Relaxed surfaces of Ba2InSbO6 (Fm-3m)

Miller indices refer to the conventional cell with roughly a = 8.3 Å. A slab's termination, or an adsorbate's site, needn't be the most stable one. Unless it was free, the lattice is the bulk crystal's, which may come from another functional.

A (100) slab (6 Ba, 3 In, 18 O and 3 Sb atoms), relaxed in r2SCAN with the first 10 atoms held:
30
Lattice="5.8627 0 0 0 5.8627 0 0 0 26.2464" pbc="T T F"
Sb 0 0 12.046
O 1.407 1.407 12.046
O 4.455 1.407 12.046
In 2.931 2.931 12.046
O 1.407 4.455 12.046
O 4.455 4.455 12.046
O 0 0 14.036
Ba 2.931 0 14.118
Ba 0 2.931 14.118
O 2.931 2.931 14.201
In 0 0 7.897
O 1.533 1.533 7.934
O 4.33 1.533 7.934
O 1.533 4.33 7.934
O 4.33 4.33 7.934
Sb 2.931 2.931 7.992
Ba 2.931 0 9.928
Ba 0 2.931 9.928
O 2.931 2.931 9.924
O 0 0 10.033
In 0 0 16.237
O 1.527 1.527 16.192
O 4.335 1.527 16.192
Sb 2.931 2.931 16.202
O 1.527 4.335 16.192
O 4.335 4.335 16.192
Ba 2.931 0 18.126
Ba 0 2.931 18.126
O 2.931 2.931 18.186
O 0 0 18.341

A (210) slab (12 Ba, 6 In, 36 O and 6 Sb atoms), relaxed in r2SCAN:
60
Lattice="8.2911 0 0 -4.1455 9.2697 0 0 0 26.9236" pbc="T T F"
O 0.09 7.543 7.999
Ba 6.16 3.021 8.1
O 6.275 0.212 8.537
O -0.167 4.511 8.936
O 4.399 4.787 8.875
O -2.06 9.085 8.893
Sb 0.022 9.172 8.906
In 0.023 0.081 9.034
O 4.164 1.765 9.332
Ba 2.029 6.154 9.38
Ba -2.015 6.42 9.742
O -0.042 1.862 9.987
In 4.106 3.741 10.646
O 3.962 8.013 10.601
Sb 0.008 3.714 10.698
O 1.984 3.776 10.739
O 0.13 8.544 10.721
O 6.285 3.583 10.793
O -0.031 5.555 11.487
Ba 2.084 0.978 11.645
Ba 6.217 0.951 11.679
O 4.167 5.548 11.865
O -2.164 7.488 12.412
O 4.057 2.561 12.494
O 0.077 2.915 12.525
In 0.012 7.4 12.54
Sb 4.133 7.391 12.521
O 2.158 7.4 12.658
O -4.131 9.262 13.233
Ba 6.221 4.62 13.464
Ba 2.07 4.65 13.46
O 4.131 0.007 13.691
O 6.133 1.87 14.266
In -0.012 1.87 14.384
Sb 4.158 1.879 14.403
O -0.077 6.354 14.399
O 4.234 6.709 14.429
O 2.164 1.781 14.511
O 4.124 3.722 15.058
Ba 2.074 8.319 15.245
Ba -2.084 8.292 15.279
O 0.031 3.715 15.437
O 2.006 5.687 16.131
O -0.13 0.726 16.202
O -1.984 5.493 16.184
Sb -0.008 5.556 16.226
O 4.329 1.256 16.323
In 4.185 5.529 16.277
O 0.042 7.408 16.937
Ba 2.015 2.85 17.181
Ba 6.262 3.116 17.543
O 4.127 7.505 17.592
In -0.023 9.188 17.89
Sb -0.022 0.098 18.018
O 2.06 0.185 18.031
O 3.892 4.483 18.049
O 0.167 4.759 17.988
O 2.016 9.058 18.387
Ba 2.131 6.249 18.824
O -0.09 1.726 18.924

A (311) slab (10 Ba, 5 In, 30 O and 5 Sb atoms), relaxed in r2SCAN with the first 16 atoms held:
50
Lattice="5.8627 0 0 -2.9313 9.7221 0 0 0 28.2992" pbc="T T F"
Sb 0 3.535 12.3
Ba 0 0 12.925
O -1.407 4.808 12.9
O 1.407 4.808 12.9
O 0 9.687 12.999
In 2.931 6.187 13.55
O 0 2.687 14.1
Ba 2.931 2.651 14.175
O -1.407 7.565 14.199
O 1.407 7.565 14.199
Sb 0 8.838 14.799
O 1.524 0.389 15.4
O 4.339 0.389 15.4
Ba 0 5.303 15.424
O 2.931 5.268 15.499
In 0 1.768 16.049
O 0.007 3.769 7.535
Ba -0.002 9.04 8.106
O 2.937 8.998 8.123
In -0.001 5.395 8.567
O 2.93 1.679 9.119
Ba 0.001 1.805 9.059
O -1.492 6.691 9.18
O 1.467 6.716 9.178
Sb 2.93 7.964 9.759
Ba 2.931 4.349 10.372
O 0.003 4.373 10.511
O -1.5 9.131 10.527
O 1.511 9.143 10.53
In 2.932 0.897 11.026
O 2.927 6.992 11.559
Ba 0 7.073 11.625
O 1.416 2.271 11.766
O 4.442 2.277 11.767
Ba 2.934 7.878 16.522
O 0.002 8.043 16.625
O 4.361 3.135 16.743
O 1.486 3.147 16.754
Sb 2.934 4.425 17.381
Ba 2.926 0.989 17.83
O -1.437 5.677 17.928
O 1.469 5.705 17.935
O -0.016 0.871 18.059
In 0.002 7.097 18.47
O 2.932 3.44 19.047
Ba 0.004 3.485 19.176
O -1.43 8.471 19.266
O 1.36 8.516 19.326
Sb 2.92 9.514 19.662
O 0.026 1.15 20.898

A (211) slab (14 Ba, 7 In, 42 O and 7 Sb atoms), relaxed in r2SCAN:
70
Lattice="5.8627 0 0 0 14.3605 0 0 0 27.7143" pbc="T T F"
O 0.086 3.562 7.43
O 0.191 10.843 7.519
Ba 5.798 1.4 8.465
In 0.093 4.865 8.845
Ba 0.137 8.397 8.768
O 3.187 1.483 8.925
Sb 0.045 12.001 8.939
O 2.996 8.474 8.957
O 4.302 12.88 9.361
O 1.352 13.244 9.461
O 1.591 6.029 9.669
O 4.515 6.095 9.669
In 3.017 0.073 10.362
Ba 3.011 3.532 10.434
Sb 3.029 7.207 10.412
O 0.134 10.754 10.4
O 0.068 3.432 10.468
Ba 3.012 10.659 10.567
O 1.575 8.321 11.287
O 4.431 8.377 11.288
O 4.603 1.116 11.466
O 1.531 1.206 11.468
Sb 0.096 2.378 12.146
O 3.046 6.08 12.076
O 3.009 13.043 12.147
Ba 0.096 5.99 12.178
In 0.092 9.518 12.209
Ba 0.105 13.243 12.234
O 4.526 3.55 12.918
O 1.488 3.592 12.924
O 1.615 10.788 13.078
O 4.435 10.798 13.072
Ba 3.029 1.24 13.835
O 0.109 1.324 13.833
In 3.025 4.787 13.857
O 0.109 8.25 13.881
Ba 3.029 8.334 13.879
Sb 3.024 11.967 13.857
O 1.615 13.146 14.636
O 4.435 13.136 14.642
O 1.488 5.982 14.791
O 4.526 6.024 14.796
In 0.092 0.056 15.505
Ba 0.096 3.583 15.537
Ba 0.105 10.691 15.481
O 3.046 3.493 15.638
Sb 0.096 7.195 15.568
O 3.009 10.891 15.567
O 1.531 8.367 16.247
O 4.603 8.458 16.249
O 4.431 1.197 16.426
O 1.575 1.253 16.427
Ba 3.012 13.275 17.147
O 0.068 6.141 17.247
Sb 3.029 2.367 17.302
Ba 3.011 6.042 17.28
O 0.134 13.18 17.315
In 3.017 9.5 17.352
O 1.591 3.545 18.045
O 4.515 3.479 18.046
O 1.352 10.69 18.253
O 4.302 11.054 18.353
O 2.996 1.099 18.758
O 3.187 8.091 18.789
Sb 0.045 11.933 18.776
Ba 0.137 1.176 18.946
In 0.093 4.709 18.87
Ba 5.798 8.174 19.249
O 0.191 13.091 20.196
O 0.086 6.012 20.284
